Relaxed crystal structures

Li2AlBO4 (I-4), relaxed in r2SCAN:
{"group": "I-4", "cell": {"a": 4.32, "c": 7.381}, "sites": [["Al", "2a", 0, 0, 0], ["B", "2c", 0, 0.5, 0.25], ["Li", "2b", 0, 0, 0.5], ["Li", "2d", 0, 0.5, 0.75], ["O", "8g", 0.1818, 0.2819, 0.1351]]}

LiBe2AlO4 (R-3m), relaxed in r2SCAN:
{"group": "R-3m", "cell": {"a": 2.748, "c": 27.413}, "sites": [["Al", "3a", 0, 0, 0], ["Li", "3b", 0, 0, 0.5], ["Be", "6c", 0, 0, 0.2376], ["O", "6c", 0, 0, 0.297], ["O", "6c", 0, 0, 0.1164]]}

LiBe2AlO4 (R-3m), relaxed in r2SCANh:
{"group": "R-3m", "cell": {"a": 2.741, "c": 27.337}, "sites": [["Al", "3a", 0, 0, 0], ["Li", "3b", 0, 0, 0.5], ["Be", "6c", 0, 0, 0.2376], ["O", "6c", 0, 0, 0.297], ["O", "6c", 0, 0, 0.1164]]}

LiBe2AlO4 (R3m), relaxed in r2SCAN:
{"group": "R3m", "cell": {"a": 2.748, "c": 27.307}, "sites": [["Al", "3a", 0, 0, 0], ["Li", "3a", 0, 0, 0.5802], ["Be", "3a", 0, 0, 0.7629], ["Be", "3a", 0, 0, 0.1752], ["O", "3a", 0, 0, 0.7029], ["O", "3a", 0, 0, 0.1152], ["O", "3a", 0, 0, 0.8625], ["O", "3a", 0, 0, 0.2955]]}

LiBe2AlO4 (I-4), relaxed in r2SCAN:
{"group": "I-4", "cell": {"a": 4.069, "c": 7.853}, "sites": [["Al", "2a", 0, 0, 0], ["Be", "2b", 0, 0, 0.5], ["Be", "2c", 0, 0.5, 0.25], ["Li", "2d", 0, 0.5, 0.75], ["O", "8g", 0.2362, 0.2854, 0.1198]]}

LiBe2AlO4 (P3m1), relaxed in r2SCAN:
{"group": "P3m1", "cell": {"a": 2.742, "c": 9.196}, "sites": [["Al", "1a", 0, 0, 0], ["Li", "1a", 0, 0, 0.7319], ["Be", "1c", "2/3", "1/3", 0.2858], ["Be", "1b", "1/3", "2/3", 0.5205], ["O", "1c", "2/3", "1/3", 0.1085], ["O", "1b", "1/3", "2/3", 0.343], ["O", "1c", "2/3", "1/3", 0.5831], ["O", "1b", "1/3", "2/3", 0.8867]]}
